Relaxed structures: InAs0.875Sb0.125/AlSb on GaSb(110)

Each layer is strained to the substrate's lattice, and an alloy is one quasirandom cell.

A superlattice of the two layers (Al32As28In32Sb36), relaxed in r2SCAN:
128
Lattice="8.6394 0 0 0 12.218 0 0 0 34.9821" pbc="T T T"
As 2.164 4.47 1.024
As 6.479 10.598 1.018
As 6.475 4.469 1.065
In 0.007 5.981 1.073
In 4.313 5.998 1.097
As 2.162 10.595 1.064
In 0.003 12.126 1.127
In 4.318 12.13 1.085
In 6.485 8.955 3.086
As 4.301 1.456 3.22
In 2.157 2.991 3.217
As 0.02 7.489 3.22
In 2.151 9.041 3.212
As 0.019 1.452 3.274
In 6.483 2.954 3.251
As 4.299 7.493 3.262
In 4.223 12.103 5.318
As 2.143 4.512 5.397
As 6.498 4.508 5.406
In 8.638 6.05 5.427
As 2.128 10.54 5.397
Sb 6.5 10.54 5.368
In 4.323 6.013 5.459
In 0.083 12.2 5.459
Sb 4.31 1.429 7.618
In 6.567 3.037 7.6
In 2.081 3.061 7.606
As 0.017 7.508 7.641
As 4.302 7.504 7.649
In 2.161 9.063 7.607
As 0.019 1.445 7.654
In 6.477 8.993 7.68
As 2.147 4.497 9.802
As 6.493 4.496 9.802
In 0.012 6.01 9.821
In 4.309 5.99 9.816
As 2.145 10.557 9.799
As 6.5 10.56 9.8
In 0.008 12.12 9.821
In 4.319 12.043 9.893
In 6.492 8.967 11.885
As 0.014 1.44 11.984
As 4.306 1.444 11.978
In 2.155 2.977 11.951
In 6.486 2.956 11.961
As 0.018 7.501 11.982
As 4.303 7.5 11.985
In 2.148 9.04 11.957
As 2.146 4.507 14.121
As 6.495 4.504 14.114
As 2.134 10.552 14.124
In 4.223 12.125 14.108
In 0 6.035 14.174
In 4.321 6.009 14.184
Sb 6.493 10.551 14.155
In 0.083 12.198 14.19
In 2.08 3.097 16.342
In 6.568 3.052 16.307
In 2.161 9.078 16.322
As 0.024 1.464 16.388
Sb 4.304 1.455 16.411
As 0.024 7.507 16.399
As 4.295 7.503 16.39
In 6.477 8.985 16.448
Al 0.005 0.13 18.459
Al 4.312 6.221 18.481
Al 0.007 6.252 18.509
Al 4.319 0.024 18.615
Sb 2.145 4.714 18.624
Sb 6.494 4.713 18.577
Sb 2.132 10.761 18.585
Sb 6.511 10.765 18.625
Sb 8.636 1.611 20.695
Al 6.484 3.167 20.746
Sb 4.324 7.733 20.7
Sb 8.636 7.724 20.74
Sb 4.324 1.617 20.752
Al 2.156 3.15 20.769
Al 2.15 9.26 20.777
Al 6.49 9.269 20.808
Al -0.001 0.111 22.911
Al 4.32 0.115 22.95
Sb 6.476 4.668 22.947
Al 0 6.202 22.925
Al 4.32 6.218 22.903
Sb 2.164 4.668 22.956
Sb 2.161 10.789 22.955
Sb 6.478 10.792 22.979
Sb 0.001 1.621 25.112
Sb 4.319 1.623 25.139
Al 6.479 3.162 25.147
Sb 0.001 7.724 25.117
Sb 4.319 7.725 25.108
Al 2.159 9.27 25.145
Al 2.16 3.163 25.152
Al 6.48 9.266 25.155
Al 0 0.108 27.308
Al 4.319 0.103 27.32
Sb 2.159 4.676 27.342
Sb 6.48 4.675 27.342
Al 0 6.217 27.311
Al 4.319 6.217 27.306
Sb 2.158 10.78 27.343
Sb 6.48 10.782 27.342
Sb 0 1.624 29.501
Sb 4.319 1.626 29.5
Al 2.159 3.167 29.54
Al 6.48 3.167 29.545
Sb 0.001 7.728 29.5
Sb 4.319 7.728 29.5
Al 2.159 9.271 29.544
Al 6.48 9.267 29.533
Al 0 0.106 31.687
Al 4.319 0.103 31.675
Sb 2.159 4.672 31.744
Al 0 6.217 31.688
Al 4.319 6.218 31.692
Sb 2.159 10.779 31.749
Sb 6.48 10.782 31.723
Sb 6.48 4.673 31.753
Sb 4.324 1.627 33.843
Sb 8.635 1.621 33.871
Al 2.159 3.15 33.948
Sb 4.322 7.745 33.869
Sb 8.637 7.743 33.861
Al 6.481 9.286 33.935
Al 6.479 3.164 33.971
Al 2.159 9.279 33.972
